Relaxed structures from a DFT study of randomly placed Si atoms on Rh sites in Rh (Fm-3m); 5.8 per 100 lattice sites

They can include metastable forms, forms that only their symmetry keeps from distorting, and reference structures, such as a clean host or a free molecule. Many lattices were held, and may come from another functional. Learned potentials proposed many of the starting structures, and made any amorphous part.

A periodic cell (196 Rh and 12 Si atoms), relaxed in PBEsol with the lattice free:
208
Lattice="3.7706 -9.4146 9.4273 3.7629 -7.532 -11.31 13.1913 5.6517 0.0052" pbc="T T T"
Rh 5.638 -7.537 -9.424
Rh 7.535 -5.647 -9.398
Rh 11.292 -5.637 -9.416
Rh 13.177 -3.751 -9.433
Rh 16.944 -3.769 -9.416
Rh 15.053 -1.882 -9.428
Rh 9.134 -3.492 -9.133
Rh 11.292 -3.77 -7.552
Rh 5.657 -9.414 -7.536
Rh 9.427 -9.42 -7.533
Rh 11.285 -7.563 -7.513
Rh 3.755 -7.547 -7.522
Rh 7.558 -7.527 -7.503
Rh 5.659 -5.656 -7.541
Rh 9.427 -5.667 -7.532
Rh 13.176 -5.661 -7.534
Rh 16.953 -5.659 -7.536
Rh 15.062 -3.775 -7.548
Rh 13.175 -1.876 -7.529
Rh 15.069 0.001 -7.533
Si 7.417 -3.887 -7.416
Rh 9.416 -11.31 -5.651
Rh 11.376 -9.56 -5.712
Rh 13.19 -7.55 -5.667
Si 9.444 -7.549 -5.654
Rh 16.97 -7.516 -5.653
Rh 11.289 -5.659 -5.662
Rh 9.384 -3.752 -5.717
Rh 13.19 -3.766 -5.659
Rh 7.564 -1.909 -5.694
Rh 11.303 -1.886 -5.662
Rh 5.654 -11.295 -5.642
Rh 7.54 -9.416 -5.649
Rh 5.642 -7.571 -5.636
Rh 3.755 -5.658 -5.638
Rh 7.534 -5.679 -5.639
Rh 15.073 -5.646 -5.639
Rh 1.892 -3.779 -5.632
Rh 5.642 -3.768 -5.64
Rh 16.973 -3.773 -5.638
Rh 15.064 -1.876 -5.638
Rh 13.201 0.011 -5.639
Rh 9.424 -13.188 -3.758
Rh 7.505 -11.269 -3.775
Rh 11.323 -11.305 -3.754
Si 5.619 -9.41 -3.764
Rh 9.429 -9.396 -3.82
Rh 13.196 -9.425 -3.767
Rh 7.525 -7.553 -3.771
Rh 3.756 -7.527 -3.764
Rh 11.268 -7.542 -3.84
Rh 15.067 -7.55 -3.769
Rh 18.845 -7.541 -3.759
Rh 5.654 -5.65 -3.773
Rh 9.417 -5.653 -3.793
Rh 13.188 -5.659 -3.773
Rh 16.973 -5.633 -3.758
Rh 3.736 -3.793 -3.76
Rh 7.533 -3.753 -3.76
Rh 11.298 -3.775 -3.774
Rh 15.07 -3.768 -3.77
Rh 9.401 -1.89 -3.763
Rh 13.218 -1.854 -3.757
Rh 7.528 -0.006 -3.753
Rh 11.297 0.008 -3.774
Si 15.085 -0.011 -3.781
Rh 13.213 1.868 -3.759
Rh 15.093 -11.305 -3.745
Rh 16.962 -9.423 -3.75
Rh 5.667 -1.869 -3.738
Rh 9.411 -15.059 -1.868
Rh 7.526 -13.181 -1.878
Rh 11.308 -13.185 -1.862
Rh 15.07 -13.173 -1.852
Rh 5.657 -11.287 -1.9
Rh 9.407 -11.301 -1.875
Rh 13.171 -11.299 -1.851
Si 16.961 -11.308 -1.866
Rh 7.527 -9.409 -1.904
Rh 11.303 -9.404 -1.901
Rh 15.092 -9.421 -1.878
Rh 18.819 -9.433 -1.872
Rh 5.639 -7.548 -1.894
Rh 9.423 -7.527 -1.897
Rh 13.213 -7.519 -1.874
Rh 16.936 -7.534 -1.86
Rh 3.732 -5.656 -1.882
Rh 7.527 -5.655 -1.89
Rh 11.319 -5.675 -1.906
Rh 15.081 -5.65 -1.874
Rh 1.89 -3.787 -1.888
Rh 5.657 -3.761 -1.885
Rh 9.407 -3.753 -1.891
Rh 13.175 -3.765 -1.889
Rh 16.971 -3.762 -1.89
Rh 3.774 -1.885 -1.881
Si 7.541 -1.879 -1.882
Rh 11.312 -1.876 -1.897
Rh 15.07 -1.854 -1.879
Rh 5.655 0.015 -1.875
Rh 9.413 0 -1.89
Rh 13.202 0.007 -1.878
Rh 11.323 1.899 -1.879
Rh 13.187 3.76 -1.883
Si 11.213 -11.18 -0.13
Rh 7.525 -15.077 0.008
Rh 9.461 -13.162 0.028
Rh 7.544 -11.293 -0.001
Rh 15.067 -11.287 0.004
Rh 5.664 -9.419 0.005
Rh 9.431 -9.406 0.006
Rh 13.221 -9.388 -0.007
Rh 16.944 -9.412 0.002
Rh 3.755 -7.526 -0.012
Rh 7.529 -7.527 -0.01
Rh 11.308 -7.534 0.006
Si 15.065 -7.537 -0.017
Rh 18.848 -7.538 0.014
Rh 13.207 -5.671 0.002
Rh 16.949 -5.658 0.001
Rh 5.658 -5.645 0.011
Rh 9.432 -5.648 -0.006
Rh 3.739 -3.793 -0.012
Rh 11.304 -3.769 -0.01
Rh 15.063 -3.767 0.011
Rh 7.54 -3.749 -0.02
Rh 1.888 -1.879 0.003
Rh 5.671 -1.882 -0.024
Rh 9.417 -1.886 -0.026
Rh 13.202 -1.868 -0.006
Rh 0.009 -0.004 0.001
Rh 3.778 0.008 0.005
Rh 7.531 -0.006 -0.019
Rh 11.299 0.007 0.007
Si 15.065 0.01 0.016
Rh 5.651 1.902 0.048
Rh 9.417 1.886 0.006
Rh 13.226 1.861 -0.001
Rh 11.286 3.792 0.001
Rh 11.373 -9.52 1.826
Rh 7.542 -13.186 1.889
Rh 5.671 -11.291 1.885
Rh 9.477 -11.339 1.867
Rh 7.549 -9.404 1.891
Rh 15.084 -9.375 1.874
Rh 5.66 -7.536 1.893
Rh 9.429 -7.523 1.893
Rh 13.199 -7.529 1.874
Rh 16.967 -7.513 1.887
Rh 3.76 -5.655 1.861
Rh 11.296 -5.65 1.904
Rh 15.078 -5.663 1.87
Rh 7.542 -5.644 1.899
Rh 1.893 -3.77 1.88
Rh 5.654 -3.777 1.869
Rh 9.42 -3.762 1.88
Rh 13.194 -3.768 1.882
Rh 16.965 -3.766 1.885
Rh 3.77 -1.877 1.897
Rh 7.54 -1.897 1.895
Rh 11.31 -1.877 1.889
Rh 15.077 -1.866 1.87
Rh 5.66 0 1.881
Rh 9.431 0.001 1.87
Rh 13.209 0.001 1.868
Rh 11.31 1.891 1.883
Si 13.323 -11.176 1.982
Si 7.456 -3.766 3.676
Rh 7.553 -11.296 3.772
Rh 5.653 -9.419 3.774
Rh 9.446 -9.418 3.757
Rh 13.195 -9.397 3.783
Rh 3.766 -7.538 3.76
Rh 7.551 -7.514 3.775
Rh 11.299 -7.523 3.771
Rh 15.08 -7.521 3.776
Rh 16.96 -5.653 3.771
Rh 5.665 -5.636 3.778
Rh 13.188 -5.65 3.77
Rh 9.36 -5.52 3.833
Rh 3.777 -3.77 3.769
Rh 11.311 -3.757 3.776
Rh 15.075 -3.762 3.785
Rh 9.42 -1.92 3.764
Rh 13.18 -1.871 3.768
Rh 11.301 0.008 3.777
Rh 15.086 -0.005 3.76
Rh 5.669 -11.291 5.648
Rh 9.424 -7.516 5.647
Rh 15.072 -1.883 5.649
Rh 7.547 -9.396 5.656
Rh 5.649 -7.532 5.655
Rh 13.196 -7.532 5.661
Rh 3.767 -5.655 5.66
Rh 7.541 -5.606 5.655
Rh 11.296 -5.639 5.66
Rh 15.07 -5.635 5.666
Rh 13.191 -3.765 5.659
Rh 16.972 -3.764 5.656
Rh 11.297 -1.898 5.661
Si 9.523 -3.769 5.767
Rh 5.656 -9.422 7.54
Rh 3.772 -7.532 7.546
Rh 7.527 -7.519 7.549
Rh 11.305 -7.524 7.549
Rh 9.429 -5.649 7.549
Rh 13.188 -5.639 7.569
Rh 15.062 -3.757 7.561

A periodic cell (196 Rh and 12 Si atoms), relaxed in PBEsol with the lattice free:
208
Lattice="3.7757 -7.5248 -11.2991 -11.3236 3.7611 -7.5305 7.5551 11.2936 -3.7694" pbc="T T T"
Rh -1.882 3.771 -20.724
Rh 0 5.641 -20.718
Rh -5.704 -1.822 -18.944
Si -3.849 3.752 -18.907
Rh 1.888 5.666 -18.859
Rh -3.761 0.02 -18.85
Rh -1.929 1.99 -18.789
Rh 0.01 3.778 -18.827
Rh -1.895 5.592 -18.819
Rh 0.009 7.55 -18.82
Rh -5.656 -3.756 -16.969
Rh -7.541 -1.873 -16.964
Rh -3.773 -1.859 -16.966
Rh -5.682 0.012 -16.967
Rh -3.761 1.935 -16.976
Rh 1.9 3.782 -16.958
Rh -3.723 5.546 -16.999
Rh -0.003 5.642 -16.953
Rh 3.781 5.642 -16.954
Rh -1.87 7.53 -16.956
Rh 1.893 7.543 -16.953
Si 0.001 9.43 -16.953
Rh -1.874 0.016 -16.95
Rh 1.908 -0.007 -16.933
Rh 0 1.899 -16.95
Rh 3.77 1.901 -16.945
Rh 5.663 3.744 -16.946
Si -1.786 3.761 -16.864
Rh -1.861 11.265 -16.95
Rh -3.781 -3.761 -15.075
Si 0.003 -3.751 -15.069
Rh -5.675 -1.885 -15.067
Rh -1.881 -1.891 -15.074
Rh -7.554 -0.018 -15.05
Rh -3.787 0.007 -15.081
Rh -0.001 0.008 -15.068
Rh 3.788 0.024 -15.068
Rh -5.657 1.872 -15.075
Rh -1.883 1.887 -15.07
Rh 1.882 1.889 -15.06
Rh 7.494 3.636 -15.137
Rh -3.758 3.756 -15.069
Rh 0.012 3.772 -15.06
Rh 3.785 3.764 -15.065
Rh -1.876 5.635 -15.08
Rh 5.678 5.64 -15.071
Rh 1.88 5.66 -15.061
Rh -3.763 7.506 -15.078
Rh 0.009 7.545 -15.086
Rh 3.772 7.531 -15.061
Rh -1.866 9.407 -15.086
Rh 1.876 9.415 -15.085
Rh 1.886 -1.911 -15.048
Si 5.554 1.88 -14.963
Rh -0.007 -5.64 -13.194
Rh -1.886 -3.77 -13.197
Rh 1.859 -3.77 -13.182
Rh -3.785 -1.873 -13.19
Rh -0.007 -1.904 -13.199
Rh 7.552 -1.85 -13.187
Rh 3.769 -1.841 -13.155
Rh -5.674 -0.018 -13.176
Rh -1.885 -0.019 -13.174
Rh 1.887 0.003 -13.166
Rh 5.643 -0.007 -13.178
Rh -7.565 1.89 -13.179
Rh -3.769 1.872 -13.188
Rh 0.012 1.882 -13.179
Rh 7.55 1.87 -13.177
Rh 5.662 3.733 -13.197
Rh -5.653 3.76 -13.177
Rh -1.9 3.763 -13.189
Rh 1.9 3.767 -13.17
Rh 9.438 3.763 -13.202
Rh -3.764 5.643 -13.184
Rh 0.001 5.649 -13.18
Rh 3.779 5.64 -13.183
Rh 7.534 5.629 -13.196
Rh -5.637 7.537 -13.193
Rh -1.885 7.536 -13.184
Rh 1.898 7.531 -13.187
Rh 5.656 7.531 -13.183
Rh -3.767 9.393 -13.188
Rh 0.011 9.405 -13.182
Rh 3.785 9.411 -13.167
Rh -1.877 11.301 -13.184
Rh 3.755 1.869 -13.146
Rh 3.771 -3.778 -11.354
Rh 1.892 -5.65 -11.305
Rh -0.009 -3.771 -11.294
Rh -1.895 -1.882 -11.3
Rh 1.893 -1.863 -11.302
Rh 5.653 -1.891 -11.306
Rh -7.552 0.009 -11.287
Rh -3.773 -0.007 -11.292
Rh -0.016 0.01 -11.286
Si 3.752 0.006 -11.261
Rh -9.435 1.89 -11.307
Rh -5.668 1.867 -11.278
Rh -1.892 1.885 -11.3
Rh 1.881 1.883 -11.277
Rh 5.66 1.854 -11.309
Rh -7.533 3.742 -11.301
Rh 7.568 3.743 -11.31
Rh -3.775 3.765 -11.299
Rh -0.01 3.779 -11.306
Rh 3.767 3.77 -11.29
Rh -5.655 5.649 -11.294
Rh -1.877 5.648 -11.296
Rh 1.897 5.635 -11.288
Rh 5.676 5.631 -11.298
Rh 9.438 5.63 -11.301
Rh -3.777 7.532 -11.292
Rh 0.014 7.526 -11.303
Rh 3.779 7.523 -11.289
Rh 7.565 7.528 -11.32
Rh -5.674 9.419 -11.326
Rh -1.873 9.408 -11.304
Rh 1.892 9.411 -11.296
Rh -3.762 11.29 -11.299
Rh 0.011 11.307 -11.317
Rh -1.859 13.177 -11.325
Rh 1.883 -3.762 -9.423
Rh 0.005 -1.881 -9.415
Rh 3.772 -1.844 -9.44
Rh -5.676 0.013 -9.415
Rh -1.891 0.005 -9.413
Rh 1.884 0.008 -9.417
Rh 5.676 0 -9.436
Si -7.558 1.875 -9.426
Rh -3.777 1.883 -9.409
Rh 0.001 1.89 -9.41
Rh 3.779 1.855 -9.438
Rh -5.657 3.744 -9.404
Rh 5.674 3.739 -9.417
Rh -9.434 3.753 -9.434
Rh -1.888 3.77 -9.403
Rh 1.883 3.778 -9.386
Rh 3.796 5.633 -9.409
Rh 7.562 5.64 -9.421
Rh -7.549 5.657 -9.432
Rh -3.772 5.65 -9.403
Rh 0.001 5.655 -9.412
Rh -5.653 7.535 -9.422
Rh -1.887 7.523 -9.412
Rh 1.9 7.515 -9.402
Rh 5.669 7.512 -9.422
Rh -3.773 9.412 -9.399
Rh 0.008 9.392 -9.408
Rh 3.782 9.423 -9.422
Rh -1.874 11.287 -9.434
Rh 1.89 11.3 -9.418
Rh 0.01 13.181 -9.43
Rh 5.669 1.876 -7.553
Rh -7.558 3.76 -7.573
Rh -1.888 -1.884 -7.527
Rh 1.88 -1.87 -7.516
Rh -3.775 -0.003 -7.524
Rh 0.007 0.01 -7.505
Rh 3.758 -0.003 -7.512
Rh -5.672 1.883 -7.542
Rh -1.885 1.89 -7.525
Rh 1.884 1.875 -7.506
Rh -3.773 3.766 -7.522
Rh 0.01 3.771 -7.525
Rh 3.786 3.778 -7.502
Rh -5.673 5.656 -7.522
Rh -1.881 5.654 -7.517
Rh 1.914 5.663 -7.487
Rh 5.664 5.651 -7.521
Rh -3.77 7.543 -7.529
Rh 0.018 7.528 -7.514
Rh 3.783 7.517 -7.503
Rh 7.555 7.532 -7.541
Rh -1.887 9.413 -7.543
Rh 1.909 9.414 -7.526
Rh 5.671 9.406 -7.542
Rh -0.001 11.291 -7.545
Rh 3.784 11.281 -7.53
Rh 0.01 -1.882 -5.665
Rh -1.873 0.011 -5.651
Rh 3.784 1.875 -5.651
Si 3.77 5.617 -5.66
Si 3.868 9.426 -5.746
Rh 7.566 9.411 -5.668
Rh 5.662 11.29 -5.659
Si 1.909 0.004 -5.644
Rh -3.765 1.916 -5.63
Rh 0.011 1.882 -5.62
Rh -5.655 3.77 -5.64
Rh -1.878 3.772 -5.62
Rh 1.887 3.778 -5.631
Rh -3.766 5.626 -5.63
Rh -0.001 5.649 -5.624
Rh 5.652 7.532 -5.649
Rh 1.94 7.646 -5.598
Rh 0.018 0.011 -3.783
Rh -5.644 1.897 -3.777
Rh -1.892 1.885 -3.762
Rh 1.916 1.859 -3.788
Rh 3.785 3.78 -3.773
Rh 1.911 5.671 -3.788
Rh 3.766 7.574 -3.785
Rh 5.674 9.409 -3.774
Rh 0.089 3.684 -3.583
Si -0.073 1.779 -1.876
Si 1.996 3.844 -1.902
Rh -0.003 0.018 -0.014

A periodic cell (196 Rh and 12 Si atoms), relaxed in PBEsol with the lattice free:
208
Lattice="0.0001 7.529 11.3161 0.0083 -11.2895 7.5412 15.0759 -0.0076 0.0053" pbc="T T T"
Rh 11.313 -0.004 0.021
Rh 3.787 -1.877 1.896
Rh 7.547 -1.87 1.89
Si 11.319 -1.881 1.889
Rh 15.075 -1.879 1.889
Rh 1.882 0.007 1.89
Rh 5.669 0.026 1.879
Rh 9.441 0.005 1.889
Rh 13.178 -0.017 1.893
Rh 1.896 -5.637 3.78
Rh 5.655 -5.648 3.788
Rh 9.429 -5.638 3.782
Rh 13.193 -5.637 3.784
Rh 3.777 -3.763 3.765
Rh 7.541 -3.764 3.767
Rh 11.315 -3.751 3.757
Rh 15.076 -3.759 3.788
Rh 1.868 -1.882 3.782
Rh 5.655 -1.877 3.766
Rh 9.45 -1.883 3.758
Rh 13.195 -1.886 3.768
Rh 3.778 -0.003 3.784
Rh 7.536 0.013 3.778
Rh 11.316 -0.017 3.767
Rh 15.071 -0.011 3.801
Rh 1.876 1.881 3.778
Rh 5.666 1.888 3.755
Rh 9.429 1.889 3.768
Rh 13.196 1.88 3.784
Rh 9.418 -3.779 5.648
Si 15.057 -1.886 5.637
Rh 5.646 -0.001 5.646
Rh 1.913 -7.529 5.666
Rh 5.633 -7.53 5.668
Rh 9.432 -7.535 5.664
Rh 13.205 -7.532 5.66
Rh 3.78 -5.652 5.676
Rh 7.534 -5.67 5.676
Rh 0.017 -5.646 5.653
Rh 11.295 -5.648 5.673
Rh 1.902 -3.757 5.664
Rh 5.636 -3.771 5.68
Rh 13.212 -3.752 5.659
Rh 3.768 -1.897 5.674
Rh 7.527 -1.886 5.655
Rh 11.308 -1.903 5.667
Rh 1.859 -0.033 5.675
Rh 9.432 -0.011 5.656
Rh 13.205 -0.021 5.661
Rh 0.002 1.879 5.663
Rh 3.76 1.882 5.655
Rh 7.54 1.877 5.654
Rh 11.309 1.892 5.67
Rh 5.641 3.75 5.659
Rh 13.21 3.749 5.678
Rh 7.564 -11.283 7.545
Rh 1.908 -9.404 7.534
Rh 5.655 -9.388 7.539
Si 7.462 -7.517 7.458
Rh 5.638 -5.659 7.543
Rh 1.909 -5.639 7.534
Rh 13.21 -5.637 7.547
Si 3.774 -3.77 7.547
Rh 7.554 -3.773 7.549
Rh 11.31 -3.779 7.549
Rh 0.022 -3.723 7.51
Rh 1.906 -1.889 7.546
Rh 5.641 -1.911 7.544
Rh 9.417 -1.891 7.543
Rh 13.202 -1.898 7.53
Rh 7.533 -0.006 7.545
Rh 11.309 -0.008 7.538
Rh 5.656 1.876 7.541
Rh 3.771 3.755 7.541
Rh 7.539 3.755 7.543
Rh 9.423 -9.368 7.554
Rh 13.215 -9.409 7.554
Si 3.743 -7.555 7.556
Rh 0.015 -7.514 7.56
Rh 11.324 -7.531 7.556
Rh 9.375 -5.752 7.609
Rh 0.007 -0.016 7.553
Rh 3.753 -0.004 7.563
Rh 1.885 1.864 7.561
Rh 9.409 1.856 7.552
Rh 13.187 1.872 7.564
Rh 11.301 3.736 7.556
Rh 15.07 3.764 7.561
Si 15.068 -5.533 9.334
Si 9.35 -0.014 9.348
Rh 0.02 -9.386 9.45
Rh 3.777 -9.413 9.416
Rh 11.325 -9.395 9.428
Rh 7.599 -9.28 9.369
Rh 1.902 -7.528 9.401
Rh 5.641 -7.524 9.413
Rh 7.541 -5.685 9.427
Rh 3.763 -5.644 9.405
Rh 11.335 -5.64 9.437
Rh 1.899 -3.763 9.41
Rh 5.634 -3.781 9.409
Rh 9.43 -3.77 9.437
Rh 13.223 -3.774 9.43
Rh 0.023 -1.854 9.42
Rh 3.78 -1.887 9.426
Rh 7.548 -1.878 9.428
Si 1.894 0.013 9.441
Rh 5.65 -0.004 9.433
Rh 13.188 -0.009 9.43
Rh 0.009 1.876 9.433
Rh 3.764 1.865 9.433
Rh 7.547 1.864 9.435
Rh 9.433 3.748 9.435
Rh 1.871 3.783 9.421
Rh 5.648 3.768 9.425
Rh 13.204 3.775 9.444
Rh 3.774 5.636 9.429
Rh 7.526 5.637 9.421
Rh 11.309 5.627 9.428
Si 9.528 -7.526 9.516
Rh 13.296 -7.476 9.479
Rh 11.274 -1.805 9.457
Rh 11.248 1.754 9.485
Si 15.046 5.624 9.458
Rh 1.738 -5.713 11.234
Rh 3.76 -7.517 11.316
Rh 7.553 -7.517 11.319
Rh 11.336 -7.524 11.311
Rh 9.448 -5.652 11.314
Rh 13.245 -5.664 11.318
Rh 5.651 -5.641 11.313
Rh 3.757 -3.765 11.316
Rh 7.549 -3.763 11.316
Rh 11.315 -3.753 11.316
Rh 15.08 -3.758 11.313
Rh 1.891 -1.86 11.294
Rh 5.655 -1.888 11.318
Rh 13.185 -1.866 11.315
Rh 9.471 -1.81 11.284
Rh 0.016 0.005 11.311
Rh 3.766 0.003 11.304
Rh 7.543 -0.009 11.305
Rh 9.435 1.832 11.31
Rh 1.888 1.877 11.302
Rh 5.66 1.89 11.317
Rh 13.182 1.868 11.322
Rh 3.768 3.762 11.32
Rh 7.547 3.762 11.314
Rh 11.302 3.763 11.331
Rh 15.075 3.77 11.306
Rh 1.874 5.641 11.31
Rh 5.661 5.647 11.328
Rh 9.441 5.649 11.338
Rh 13.177 5.643 11.337
Rh 3.76 7.512 11.315
Rh 15.071 7.492 11.295
Si 15.081 -7.63 11.376
Si 11.391 0 11.406
Rh 1.885 -7.529 13.179
Rh 9.428 -7.525 13.193
Rh 15.075 -5.659 13.21
Rh 3.768 -5.64 13.19
Rh 7.541 -5.641 13.204
Rh 11.319 -5.646 13.208
Rh 1.882 -3.785 13.186
Rh 5.659 -3.76 13.194
Rh 13.202 -3.763 13.195
Rh 9.429 -3.749 13.206
Rh 0.005 -1.875 13.2
Rh 3.765 -1.888 13.193
Rh 7.552 -1.887 13.193
Rh 11.317 -1.874 13.197
Rh 1.887 0.008 13.214
Rh 5.671 0.002 13.216
Rh 9.429 0.001 13.21
Rh 13.192 -0.001 13.23
Rh 0.004 1.877 13.202
Rh 3.772 1.884 13.199
Rh 7.543 1.877 13.204
Rh 11.311 1.87 13.195
Rh 1.884 3.778 13.209
Rh 5.666 3.756 13.203
Rh 9.436 3.773 13.206
Rh 13.181 3.767 13.206
Rh 1.878 -5.645 15.086
Rh 5.656 -5.646 15.078
Rh 9.438 -5.64 15.083
Rh 13.212 -5.647 15.107
Rh 0.006 -3.772 15.105
Rh 3.771 -3.772 15.08
Rh 7.54 -3.763 15.088
Rh 11.326 -3.769 15.099
Rh 1.894 -1.896 15.083
Rh 5.659 -1.89 15.092
Rh 9.429 -1.894 15.09
Rh 13.199 -1.894 15.091
Rh 0.012 0.003 15.094
Rh 3.774 -0.01 15.059
Rh 7.543 -0.002 15.089
Rh 11.319 0 15.095
Rh 1.883 -3.789 16.967
Rh 5.658 -3.76 16.979
Rh 9.434 -3.77 16.98
Rh 13.209 -3.783 16.986
Rh 0.014 -1.893 16.969
Rh 3.781 -1.867 16.981
Rh 7.54 -1.866 16.989
Rh 11.315 -1.878 16.974
